Relaxed crystal structures

TlO(OH) (Cmc21), relaxed in r2SCAN+rVV10:
{"group": "Cmc2_1", "cell": {"a": 3.456, "b": 12.931, "c": 4.368}, "sites": [["Tl", "4a", 0, 0.6703, 0.25], ["O", "4a", 0, 0.2889, 0.2498], ["O", "4a", 0, 0.0573, 0.2312], ["H", "4a", 0, 0.0146, 0.422]]}

TlF3·H2O (Cm), relaxed in r2SCAN+rVV10:
{"group": "Cm", "cell": {"a": 6.527, "b": 4.136, "c": 6.522, "beta": 120.73}, "sites": [["Tl", "2a", 0, 0, 0], ["F", "2a", 0.3818, 0, 0.1006], ["F", "2a", 0.6159, 0, 0.8978], ["F", "2a", 0.8398, 0, 0.6235], ["O", "2a", 0.1296, 0, 0.3808], ["H", "4b", 0.2198, 0.1951, 0.4706]]}

TlF3·H2O (C2/m), relaxed in r2SCAN+rVV10:
{"group": "C2/m", "cell": {"a": 11.119, "b": 4.113, "c": 6.563, "beta": 89.62}, "sites": [["Tl", "4i", 0.2557, 0, 0.2496], ["F", "4i", 0.2855, 0, 0.5975], ["F", "4i", 0.1858, 0, 0.9388], ["F", "4i", 0.0669, 0, 0.3203], ["O", "4i", 0.4486, 0, 0.2233], ["H", "8j", 0.492, 0.1983, 0.2702]]}

TlScO2(OH)2 (Pm), relaxed in r2SCAN+rVV10:
{"group": "Pm", "cell": {"a": 5.827, "b": 3.311, "c": 5.054, "beta": 111.26}, "sites": [["Tl", "1a", 0, 0, 0], ["Sc", "1b", 0.5057, 0.5, 0.0121], ["O", "1a", 0.4338, 0, 0.2582], ["H", "1a", 0.4875, 0, 0.4705], ["O", "1b", 0.9015, 0.5, 0.2578], ["H", "1b", 0.9947, 0.5, 0.4707], ["O", "1a", 0.5875, 0, 0.8146], ["O", "1b", 0.1268, 0.5, 0.7995]]}

ScO(OH) (R3m), no spin, relaxed in r2SCAN+rVV10:
{"group": "R3m", "cell": {"a": 3.21, "c": 14.018}, "sites": [["Sc", "3a", 0, 0, 0], ["O", "3a", 0, 0, 0.4157], ["H", "3a", 0, 0, 0.4871], ["O", "3a", 0, 0, 0.6029]]}

TlCaF5·H2O (Cm), relaxed in r2SCAN+rVV10:
{"group": "Cm", "cell": {"a": 6.62, "b": 4.04, "c": 9.491, "beta": 106.31}, "sites": [["Tl", "2a", 0, 0, 0], ["Ca", "2a", 0.4591, 0, 0.3526], ["F", "2a", 0.9242, 0, 0.7739], ["F", "2a", 0.6459, 0, 0.9512], ["F", "2a", 0.3636, 0, 0.0828], ["F", "2a", 0.0829, 0, 0.2326], ["F", "2a", 0.8106, 0, 0.3837], ["O", "2a", 0.4163, 0, 0.5872], ["H", "4b", 0.4266, 0.1906, 0.6516]]}

Tl(OH)F2 (R3m), relaxed in r2SCAN+rVV10:
{"group": "R3m", "cell": {"a": 3.74, "c": 16.286}, "sites": [["Tl", "3a", 0, 0, 0], ["F", "3a", 0, 0, 0.2927], ["F", "3a", 0, 0, 0.8687], ["O", "3a", 0, 0, 0.7212], ["H", "3a", 0, 0, 0.7849]]}

Tl(OH)F2·H2O (Cm), relaxed in r2SCAN+rVV10:
{"group": "Cm", "cell": {"a": 7.024, "b": 4.023, "c": 5.793, "beta": 114.82}, "sites": [["Tl", "2a", 0, 0, 0], ["F", "2a", 0.3735, 0, 0.1093], ["F", "2a", 0.6358, 0, 0.9056], ["O", "2a", 0.8537, 0, 0.5963], ["H", "2a", 0.9664, 0, 0.5358], ["O", "2a", 0.136, 0, 0.4109], ["H", "4b", 0.2292, 0.2089, 0.4853]]}

Tl(OH)2F (C2), relaxed in r2SCAN+rVV10:
{"group": "C2", "cell": {"a": 7.313, "b": 3.949, "c": 8.761, "beta": 96.89}, "sites": [["Tl", "4c", 0.1993, 0, 0.1828], ["F", "4c", 0.8471, -0.0007, 0.0659], ["O", "4c", 0.5476, -0.0014, 0.2188], ["H", "4c", 0.5296, 0.0007, 0.3282], ["O", "4c", 0.301, -0.0223, 0.4185], ["H", "4c", 0.2591, 0.1798, 0.4739]]}

Tl(OH)F2 (C2), relaxed in r2SCAN+rVV10:
{"group": "C2", "cell": {"a": 7.039, "b": 4.157, "c": 8.62, "beta": 103.41}, "sites": [["Tl", "4c", 0.2138, 0, 0.1834], ["F", "4c", 0.8512, -0.0038, 0.0681], ["F", "4c", 0.5533, -0.0048, 0.194], ["O", "4c", 0.2853, -0.0381, 0.4223], ["H", "4c", 0.2601, 0.1684, 0.474]]}

TlO(OH) (Pmn21), relaxed in r2SCAN+rVV10:
{"group": "Pmn2_1", "cell": {"a": 3.437, "b": 4.706, "c": 5.514}, "sites": [["Tl", "2a", 0, 0.2229, 0], ["O", "2a", 0, 0.031, 0.3702], ["O", "2a", 0, 0.4841, 0.6375], ["H", "2a", 0, 0.3124, 0.5254]]}

TlO(OH) (Pnma), relaxed in r2SCAN+rVV10:
{"group": "Pnma", "cell": {"a": 11.007, "b": 3.446, "c": 4.891}, "sites": [["Tl", "4c", 0.1422, 0.25, 0.9143], ["O", "4c", 0.8167, 0.25, 0.3521], ["O", "4c", 0.9356, 0.25, 0.8161], ["H", "4c", 0.902, 0.25, 0.6249]]}

TlO(OH) (P21/c), relaxed in r2SCAN+rVV10:
{"group": "P2_1/c", "cell": {"a": 5.81, "b": 5.525, "c": 5.811, "beta": 107.62}, "sites": [["Tl", "4e", 0.7648, 0.0113, 0.7497], ["O", "4e", 0.3669, 0.1373, 0.6399], ["O", "4e", 0.8574, 0.1275, 0.1343], ["H", "4e", 0.2821, 0.029, 0.7324]]}
